Relaxed crystal structures

YNiTiS5 (P4/nmm), relaxed in r2SCAN+rVV10:
{"group": "P4/nmm", "origin": 2, "cell": {"a": 4.384, "c": 15.775}, "sites": [["Y", "2c", 0.25, 0.25, 0.3909], ["Ni", "2c", 0.25, 0.25, 0.7604], ["Ti", "2a", 0.75, 0.25, 0], ["S", "2b", 0.75, 0.25, 0.5], ["S", "2c", 0.25, 0.25, 0.0751], ["S", "2c", 0.25, 0.25, 0.9001], ["S", "4f", 0.75, 0.25, 0.2786]]}

YNiTiS5 (Pbam), relaxed in r2SCAN+rVV10:
{"group": "Pbam", "cell": {"a": 8.685, "b": 10.316, "c": 6.786}, "sites": [["Y", "4g", 0.1289, 0.1805, 0], ["Ti", "4f", 0, 0.5, 0.256], ["Ni", "4h", 0.4121, 0.3586, 0.5], ["S", "4e", 0, 0, 0.2809], ["S", "4g", 0.1849, 0.4507, 0], ["S", "4h", 0.1658, 0.426, 0.5], ["S", "8i", 0.3877, 0.2189, 0.2458]]}

YNiTiS5 (Cm), relaxed in r2SCAN+rVV10:
{"group": "Cm", "cell": {"a": 5.721, "b": 16.714, "c": 16.225, "beta": 92.98}, "sites": [["Y", "2a", 0.017, 0, 0.1], ["Y", "4b", 0.0021, 0.336, 0.1117], ["Y", "4b", 0.4701, 0.341, 0.9146], ["S", "2a", 0.5035, 0, 0.0903], ["S", "4b", 0.5078, 0.3361, 0.0857], ["S", "2a", 0.9671, 0, 0.9405], ["S", "4b", 0.9863, 0.3224, 0.9466], ["S", "2a", 0.8439, 0, 0.2635], ["S", "4b", 0.7782, 0.2043, 0.2569], ["S", "4b", 0.806, 0.4042, 0.2682], ["Ni", "2a", 0.4975, 0, 0.3353], ["Ni", "4b", 0.4743, 0.2002, 0.3364], ["Ni", "4b", 0.4774, 0.3963, 0.3338], ["S", "4b", 0.1514, 0.1984, 0.4099], ["S", "4b", 0.1593, 0.3999, 0.4081], ["S", "2a", 0.8433, 0, 0.5833], ["S", "4b", 0.843, 0.2002, 0.5846], ["S", "4b", 0.8461, 0.4004, 0.5843], ["Ti", "2a", 0.5234, 0, 0.6745], ["Ti", "4b", 0.5225, 0.1994, 0.6712], ["Ti", "4b", 0.5241, 0.4014, 0.6717], ["S", "2a", 0.204, 0, 0.7619], ["S", "4b", 0.1991, 0.2005, 0.7635], ["S", "4b", 0.2045, 0.3994, 0.7643]]}

YNiTiS5 (P-1), relaxed in r2SCAN+rVV10:
{"group": "P-1", "cell": {"a": 9.44, "b": 10.595, "c": 6.798, "alpha": 101.05, "beta": 99.74, "gamma": 104.92}, "sites": [["Ti", "2i", 0.3252, 0.6997, 0.5106], ["Ti", "2i", 0.3089, 0.6922, 1.0101], ["Y", "2i", 0.1125, 0.3388, 0.5505], ["Y", "2i", 0.1204, 0.964, 0.2607], ["Ni", "2i", 0.4276, 0.0921, 0.8544], ["Ni", "2i", 0.2842, 0.3302, 0.1254], ["S", "2i", 0.0775, 0.1786, 0.1525], ["S", "2i", 0.1263, 0.6952, 0.2265], ["S", "2i", 0.2977, 0.465, 0.9233], ["S", "2i", 0.326, 0.9301, 1.0119], ["S", "2i", 0.157, 0.1125, 0.6626], ["S", "2i", 0.1302, 0.6245, 0.6809], ["S", "2i", 0.3384, 0.4859, 0.4203], ["S", "2i", 0.3972, 0.9636, 0.5406], ["S", "2i", 0.4784, 0.2467, 0.1663], ["S", "2i", 0.4953, 0.2715, 0.7089]]}

YGaTiS5 (P-1), no spin, relaxed in r2SCAN+rVV10:
{"group": "P-1", "cell": {"a": 9.553, "b": 10.455, "c": 7.185, "alpha": 93.9, "beta": 97.96, "gamma": 104.53}, "sites": [["Ti", "2i", 0.3071, 0.7018, 0.4358], ["Ti", "2i", 0.3252, 0.7135, 0.941], ["Y", "2i", 0.1088, 0.3868, 0.6342], ["Y", "2i", 0.1062, 0.9535, 0.2327], ["Ga", "2i", 0.3221, 0.0605, 0.7334], ["Ga", "2i", 0.3024, 0.3445, 0.1666], ["S", "2i", 0.098, 0.1764, 0.0874], ["S", "2i", 0.1269, 0.6745, 0.1743], ["S", "2i", 0.314, 0.4774, 0.9322], ["S", "2i", 0.2995, 0.9369, 0.9764], ["S", "2i", 0.1321, 0.1352, 0.5871], ["S", "2i", 0.1286, 0.655, 0.6587], ["S", "2i", 0.3205, 0.4743, 0.4363], ["S", "2i", 0.3362, 0.9332, 0.4751], ["S", "2i", 0.495, 0.2447, 0.2487], ["S", "2i", 0.5036, 0.2579, 0.7699]]}

YNiTiS5 (P1), relaxed in r2SCAN+rVV10:
{"group": "P1", "cell": {"a": 8.774, "b": 11.403, "c": 16.578, "alpha": 93.56, "beta": 91.06, "gamma": 108.7}, "sites": [["Y", "1a", 0, 0, 0], ["Y", "1a", 0.0004, 0.4942, 0.9952], ["Y", "1a", 0.3231, 0.1148, 0.1951], ["Y", "1a", 0.3255, 0.6133, 0.1925], ["Y", "1a", 0.6179, 0.1733, 0.9905], ["Y", "1a", 0.6221, 0.6744, 0.9932], ["Y", "1a", 0.6488, 0.9343, 0.1791], ["Y", "1a", 0.6524, 0.433, 0.1817], ["Y", "1a", 0.9924, 0.7664, 0.1814], ["Y", "1a", 0.9927, 0.2681, 0.186], ["Ni", "1a", 0.1248, 0.0187, 0.4123], ["Ni", "1a", 0.1265, 0.5264, 0.4118], ["Ni", "1a", 0.1719, 0.0578, 0.7631], ["Ni", "1a", 0.1792, 0.5538, 0.7638], ["Ni", "1a", 0.3395, 0.3365, 0.413], ["Ni", "1a", 0.3408, 0.8347, 0.4126], ["Ni", "1a", 0.5517, 0.128, 0.411], ["Ni", "1a", 0.5555, 0.6297, 0.4117], ["Ni", "1a", 0.5716, 0.6592, 0.758], ["Ni", "1a", 0.5754, 0.1598, 0.7609], ["Ti", "1a", 0.3432, 0.8638, 0.7581], ["Ti", "1a", 0.3804, 0.3771, 0.7736], ["Ti", "1a", 0.7145, 0.431, 0.4198], ["Ti", "1a", 0.7457, 0.9549, 0.7524], ["Ti", "1a", 0.7523, 0.9186, 0.4219], ["Ti", "1a", 0.7973, 0.4551, 0.7593], ["Ti", "1a", 0.9168, 0.2226, 0.4196], ["Ti", "1a", 0.9558, 0.7631, 0.7501], ["Ti", "1a", 0.9656, 0.7282, 0.423], ["Ti", "1a", 0.9893, 0.2471, 0.7629], ["S", "1a", 0.1483, 0.1858, 0.3429], ["S", "1a", 0.1535, 0.3803, 0.4895], ["S", "1a", 0.1542, 0.6889, 0.3351], ["S", "1a", 0.1595, 0.7186, 0.6735], ["S", "1a", 0.1641, 0.9049, 0.8482], ["S", "1a", 0.1662, 0.8824, 0.4984], ["S", "1a", 0.1759, 0.3942, 0.8576], ["S", "1a", 0.1777, 0.2138, 0.6806], ["S", "1a", 0.3119, 0.0919, 0.0332], ["S", "1a", 0.3131, 0.5937, 0.0313], ["S", "1a", 0.3218, 0.3583, 0.1732], ["S", "1a", 0.3216, 0.8582, 0.1731], ["S", "1a", 0.3331, 0.0052, 0.3492], ["S", "1a", 0.3356, 0.5086, 0.3492], ["S", "1a", 0.3668, 0.5246, 0.6809], ["S", "1a", 0.3686, 0.0347, 0.6814], ["S", "1a", 0.3831, 0.6965, 0.8361], ["S", "1a", 0.3989, 0.2026, 0.8438], ["S", "1a", 0.5142, 0.2781, 0.3367], ["S", "1a", 0.5205, 0.7793, 0.3409], ["S", "1a", 0.5256, 0.4795, 0.4986], ["S", "1a", 0.5361, 0.9727, 0.4907], ["S", "1a", 0.5479, 0.8068, 0.6746], ["S", "1a", 0.5669, 0.3153, 0.6855], ["S", "1a", 0.5726, 0.0066, 0.8458], ["S", "1a", 0.5934, 0.5202, 0.849], ["S", "1a", 0.6503, 0.1876, 0.1601], ["S", "1a", 0.6517, 0.6887, 0.1607], ["S", "1a", 0.6657, 0.9296, 0.0198], ["S", "1a", 0.6678, 0.4303, 0.0208], ["S", "1a", 0.7272, 0.2645, 0.5021], ["S", "1a", 0.7352, 0.0771, 0.326], ["S", "1a", 0.7425, 0.5803, 0.3254], ["S", "1a", 0.7448, 0.7615, 0.5023], ["S", "1a", 0.7529, 0.6069, 0.6755], ["S", "1a", 0.7615, 0.1204, 0.6754], ["S", "1a", 0.7655, 0.7952, 0.8427], ["S", "1a", 0.776, 0.2931, 0.8463], ["S", "1a", 0.9281, 0.3789, 0.3291], ["S", "1a", 0.9291, 0.8732, 0.3271], ["S", "1a", 0.9493, 0.5631, 0.5007], ["S", "1a", 0.9545, 0.2469, 0.0246], ["S", "1a", 0.9564, 0.7507, 0.0215], ["S", "1a", 0.9563, 0.9187, 0.672], ["S", "1a", 0.9592, 0.0714, 0.5013], ["S", "1a", 0.9801, 0.0896, 0.846], ["S", "1a", 0.9859, 0.4174, 0.6775], ["S", "1a", 0.9901, 0.0206, 0.1648], ["S", "1a", 0.9925, 0.5203, 0.1611], ["S", "1a", 0.9989, 0.6028, 0.845]]}

YNiTiS5 (P3), relaxed in r2SCAN+rVV10:
{"group": "P3", "cell": {"a": 6.813, "c": 31.928}, "sites": [["Y", "1a", 0, 0, 0.963], ["Y", "1b", "1/3", "2/3", 0.0444], ["Y", "1c", "2/3", "1/3", 0.0328], ["Y", "1c", "2/3", "1/3", 0.1464], ["Y", "1a", 0, 0, 0.1279], ["Y", "1a", 0, 0, 0.2426], ["Y", "1b", "1/3", "2/3", 0.2288], ["Y", "1c", "2/3", "1/3", 0.3048], ["S", "3d", 0.3444, 0.9842, -0.0084], ["S", "3d", 0.6594, 0.0218, 0.0901], ["S", "3d", 0.3071, -0.0007, 0.1867], ["S", "3d", 0.6456, 0.9544, 0.2854], ["S", "1b", "1/3", "2/3", 0.3753], ["S", "3d", 0.8213, 0.6516, 0.3747], ["Ni", "1a", 0, 0, 0.4058], ["Ni", "3d", 0.5006, -0.0028, 0.411], ["S", "1c", "2/3", "1/3", 0.4518], ["S", "3d", 0.1666, 0.337, 0.4522], ["Ni", "1a", 0, 0, 0.495], ["Ni", "3d", 0.4969, -0.0055, 0.4943], ["S", "1b", "1/3", "2/3", 0.5312], ["S", "3d", 0.8313, 0.6606, 0.5286], ["S", "1a", 0, 0, 0.6238], ["S", "3d", 0.4989, -0.0001, 0.6239], ["Ti", "1b", "1/3", "2/3", 0.6682], ["Ti", "3d", 0.8297, 0.6665, 0.6679], ["S", "1c", "2/3", "1/3", 0.7121], ["S", "3d", 0.1655, 0.3332, 0.712], ["S", "1a", 0, 0, 0.8033], ["S", "3d", 0.4983, -0.0028, 0.8037], ["Ti", "1b", "1/3", "2/3", 0.8481], ["Ti", "3d", 0.8315, 0.6645, 0.847], ["S", "1c", "2/3", "1/3", 0.8917], ["S", "3d", 0.1667, 0.3321, 0.8923]]}

YNiTiS5 (P3), relaxed in r2SCAN+rVV10:
{"group": "P3", "cell": {"a": 6.748, "c": 40.391}, "sites": [["Ti", "1a", 0, 0, 0.972], ["Y", "1b", "1/3", "2/3", 0.0368], ["Y", "1c", "2/3", "1/3", 0.027], ["Y", "1c", "2/3", "1/3", 0.1181], ["Y", "1a", 0, 0, 0.1014], ["Y", "1a", 0, 0, 0.1945], ["Y", "1b", "1/3", "2/3", 0.1798], ["Y", "1b", "1/3", "2/3", 0.2727], ["Y", "1c", "2/3", "1/3", 0.2567], ["Y", "1c", "2/3", "1/3", 0.3482], ["Y", "1a", 0, 0, 0.3367], ["Ti", "1b", "1/3", "2/3", 0.4017], ["S", "3d", 0.2935, 0.9866, -0.0021], ["S", "3d", 0.6512, 0.0208, 0.0715], ["S", "3d", 0.3, -0.0028, 0.1476], ["S", "3d", 0.6357, 0.9687, 0.2254], ["S", "3d", 0.3572, 0.0346, 0.302], ["S", "3d", 0.6587, 0.9685, 0.3769], ["S", "1a", 0, 0, 0.4487], ["S", "3d", 0.4795, 0.9709, 0.4455], ["Ni", "3d", 0.1715, 0.3372, 0.4769], ["S", "1b", "1/3", "2/3", 0.5056], ["S", "3d", 0.8407, 0.6875, 0.5082], ["Ni", "1c", "2/3", "1/3", 0.5256], ["Ni", "1a", 0, 0, 0.542], ["Ni", "1b", "1/3", "2/3", 0.5588], ["S", "1c", "2/3", "1/3", 0.5787], ["S", "3d", 0.1568, 0.313, 0.5759], ["Ni", "3d", 0.8323, 0.6647, 0.6074], ["S", "1a", 0, 0, 0.6356], ["S", "3d", 0.5122, 0.0245, 0.6394], ["Ni", "1b", "1/3", "2/3", 0.6516], ["S", "1b", "1/3", "2/3", 0.709], ["S", "3d", 0.8338, 0.6675, 0.7106], ["Ti", "1a", 0, 0, 0.7463], ["Ti", "3d", 0.5018, 0.0034, 0.7455], ["S", "1c", "2/3", "1/3", 0.7807], ["S", "3d", 0.168, 0.336, 0.7806], ["S", "1b", "1/3", "2/3", 0.8544], ["S", "3d", 0.8315, 0.6625, 0.8521], ["Ti", "1a", 0, 0, 0.8854], ["Ti", "3d", 0.5017, 0.0053, 0.8881], ["S", "1c", "2/3", "1/3", 0.9242], ["S", "3d", 0.1665, 0.3251, 0.9234]]}

YNiTiS5 (P3), relaxed in r2SCAN+rVV10:
{"group": "P3", "cell": {"a": 6.786, "c": 39.93}, "sites": [["Ti", "1a", 0, 0, 0.972], ["Y", "1b", "1/3", "2/3", 0.0387], ["Y", "1c", "2/3", "1/3", 0.0265], ["Y", "1c", "2/3", "1/3", 0.1193], ["Y", "1a", 0, 0, 0.1018], ["Y", "1a", 0, 0, 0.196], ["Y", "1b", "1/3", "2/3", 0.1808], ["Y", "1b", "1/3", "2/3", 0.2746], ["Y", "1c", "2/3", "1/3", 0.2581], ["Y", "1c", "2/3", "1/3", 0.3509], ["Y", "1a", 0, 0, 0.3384], ["Ti", "1b", "1/3", "2/3", 0.4041], ["S", "3d", 0.2866, 0.9745, 0.9999], ["S", "3d", 0.6534, 0.025, 0.0731], ["S", "3d", 0.2994, 0.9976, 0.1496], ["S", "3d", 0.6356, 0.9675, 0.2279], ["S", "3d", 0.3592, 0.0349, 0.305], ["S", "3d", 0.6599, 0.9681, 0.3801], ["S", "1a", 0, 0, 0.4517], ["S", "3d", 0.4794, 0.9696, 0.4485], ["Ni", "3d", 0.1711, 0.3372, 0.4801], ["S", "1b", "1/3", "2/3", 0.5091], ["S", "3d", 0.8402, 0.687, 0.5114], ["Ni", "1c", "2/3", "1/3", 0.529], ["Ni", "1a", 0, 0, 0.5453], ["Ni", "1b", "1/3", "2/3", 0.5635], ["S", "1c", "2/3", "1/3", 0.5826], ["S", "3d", 0.1562, 0.3118, 0.5795], ["Ni", "3d", 0.8331, 0.6664, 0.6115], ["S", "1a", 0, 0, 0.6397], ["S", "3d", 0.5107, 0.0215, 0.6443], ["Ni", "1b", "1/3", "2/3", 0.6583], ["Ti", "1c", "2/3", "1/3", 0.687], ["S", "1b", "1/3", "2/3", 0.7148], ["S", "3d", 0.8352, 0.6704, 0.7163], ["Ti", "3d", 0.4981, -0.0038, 0.7531], ["S", "1c", "2/3", "1/3", 0.7869], ["S", "3d", 0.1658, 0.332, 0.7858], ["Ti", "1b", "1/3", "2/3", 0.8272], ["S", "1a", 0, 0, 0.8591], ["S", "3d", 0.5016, -0.0008, 0.8576], ["Ti", "3d", 0.1559, 0.3266, 0.8955], ["S", "1b", "1/3", "2/3", 0.9291], ["S", "3d", 0.8393, 0.6654, 0.9283]]}

YNiTiS5 (R3), relaxed in r2SCAN+rVV10:
{"group": "R3", "cell": {"a": 6.85, "c": 120.767}, "sites": [["Y", "3a", 0, 0, 0.6667], ["Y", "3a", 0, 0, 0.002], ["Y", "3a", 0, 0, 0.6964], ["Y", "3a", 0, 0, 0.3574], ["Y", "3a", 0, 0, 0.3884], ["Y", "3a", 0, 0, 0.0496], ["Y", "3a", 0, 0, 0.0804], ["Y", "3a", 0, 0, 0.742], ["Y", "3a", 0, 0, 0.7722], ["Y", "3a", 0, 0, 0.4352], ["S", "9b", 0.353, 0.0306, 0.0143], ["S", "9b", 0.6335, 0.9674, 0.0396], ["S", "9b", 0.303, 0.0022, 0.065], ["S", "9b", 0.6658, 0.0272, 0.0906], ["S", "9b", 0.4837, 0.9745, 0.1186], ["Ni", "9b", 0.165, 0.3277, 0.1276], ["S", "9b", 0.8526, 0.7072, 0.1372], ["Ni", "3a", 0, 0, 0.8088], ["Ni", "3a", 0, 0, 0.1493], ["S", "3a", 0, 0, 0.8268], ["S", "9b", 0.1513, 0.3023, 0.1603], ["Ni", "9b", 0.8332, 0.6666, 0.1704], ["S", "3a", 0, 0, 0.1798], ["S", "9b", 0.5204, 0.0406, 0.1808], ["Ni", "3a", 0, 0, 0.8592], ["S", "3a", 0, 0, 0.5365], ["S", "9b", 0.8298, 0.6595, 0.203], ["Ti", "9b", 0.5004, 0.0008, 0.2147], ["S", "3a", 0, 0, 0.8928], ["S", "9b", 0.1681, 0.3361, 0.2263], ["Ti", "3a", 0, 0, 0.5713], ["S", "3a", 0, 0, 0.2498], ["S", "9b", 0.4994, -0.0011, 0.2498], ["Ti", "9b", 0.1666, 0.333, 0.2613], ["S", "3a", 0, 0, 0.6061], ["S", "9b", 0.8409, 0.682, 0.2734], ["Ni", "3a", 0, 0, 0.2846], ["S", "3a", 0, 0, 0.963], ["S", "9b", 0.1658, 0.3292, 0.296], ["Ti", "9b", 0.8379, 0.6773, 0.3069], ["S", "3a", 0, 0, 0.3192], ["S", "9b", 0.5085, 0.0097, 0.3193]]}

YNiTiS5 (P3), relaxed in r2SCAN+rVV10:
{"group": "P3", "cell": {"a": 6.868, "c": 23.398}, "sites": [["Y", "1b", "1/3", "2/3", 0.987], ["Y", "1c", "2/3", "1/3", 0.0187], ["Y", "1a", 0, 0, 0.1299], ["Y", "1b", "1/3", "2/3", 0.1414], ["Y", "1a", 0, 0, 0.8748], ["Y", "1c", "2/3", "1/3", 0.8649], ["S", "3d", 0.6445, 0.9686, 0.0669], ["S", "3d", 0.354, 0.0313, 0.9379], ["S", "1c", "2/3", "1/3", 0.2128], ["S", "3d", 0.1568, 0.3207, 0.2122], ["Ti", "3d", 0.827, 0.653, 0.2764], ["S", "1a", 0, 0, 0.3333], ["S", "3d", 0.4973, -0.0035, 0.3312], ["Ni", "1c", "2/3", "1/3", 0.3838], ["Ni", "1a", 0, 0, 0.4291], ["S", "1b", "1/3", "2/3", 0.4531], ["S", "3d", 0.8211, 0.6422, 0.4492], ["Ni", "3d", 0.4982, 0.9963, 0.5026], ["S", "1c", "2/3", "1/3", 0.5502], ["S", "3d", 0.1856, 0.3714, 0.5568], ["Ni", "1b", "1/3", "2/3", 0.6168], ["S", "1a", 0, 0, 0.6739], ["S", "3d", 0.4994, 0.9961, 0.6717], ["Ti", "3d", 0.1707, 0.3435, 0.7289], ["S", "1b", "1/3", "2/3", 0.7921], ["S", "3d", 0.8418, 0.6762, 0.7924]]}

YNiTiS5 (Pnnm), relaxed in r2SCAN+rVV10:
{"group": "Pnnm", "cell": {"a": 8.53, "b": 10.382, "c": 6.869}, "sites": [["Y", "4g", 0.1253, 0.1727, 0], ["Ti", "4f", 0, 0.5, 0.2711], ["Ni", "4g", 0.0831, 0.8594, 0.5], ["S", "4e", 0, 0, 0.2803], ["S", "4g", 0.1681, 0.4413, 0], ["S", "4g", 0.1867, 0.4413, 0.5], ["S", "8h", 0.8843, 0.2803, 0.2528]]}

YNiTiS5 (Pbam), relaxed in r2SCAN+rVV10:
{"group": "Pbam", "cell": {"a": 8.435, "b": 10.432, "c": 6.979}, "sites": [["Y", "4g", 0.1184, 0.1792, 0], ["Ni", "4f", 0, 0.5, 0.2433], ["Ti", "4h", 0.3925, 0.3542, 0.5], ["S", "4e", 0, 0, 0.2629], ["S", "4g", 0.1648, 0.4462, 0], ["S", "4h", 0.1513, 0.4299, 0.5], ["S", "8i", 0.3822, 0.2054, 0.2428]]}

YNiTiS5 (C2/m), relaxed in r2SCAN+rVV10:
{"group": "C2/m", "cell": {"a": 32.848, "b": 3.583, "c": 10.133, "beta": 100.64}, "sites": [["Y", "4i", 0.1776, 0, 0.0007], ["Y", "4i", 0.184, 0, 0.4116], ["Ni", "4i", 0.2284, 0, 0.7412], ["Ni", "4i", 0.4339, 0, 0.8999], ["Ti", "4i", 0.07, 0, 0.3689], ["Ti", "4i", 0.3939, 0, 0.3068], ["S", "4i", 0.029, 0, 0.9806], ["S", "4i", 0.058, 0, 0.6058], ["S", "4i", 0.1076, 0, 0.1927], ["S", "4i", 0.1572, 0, 0.72], ["S", "4i", 0.2679, 0, 0.1057], ["S", "4i", 0.2699, 0, 0.4081], ["S", "4i", 0.3033, 0, 0.784], ["S", "4i", 0.3772, 0, 0.5386], ["S", "4i", 0.3883, 0, 0.0735], ["S", "4i", 0.4738, 0, 0.7167]]}
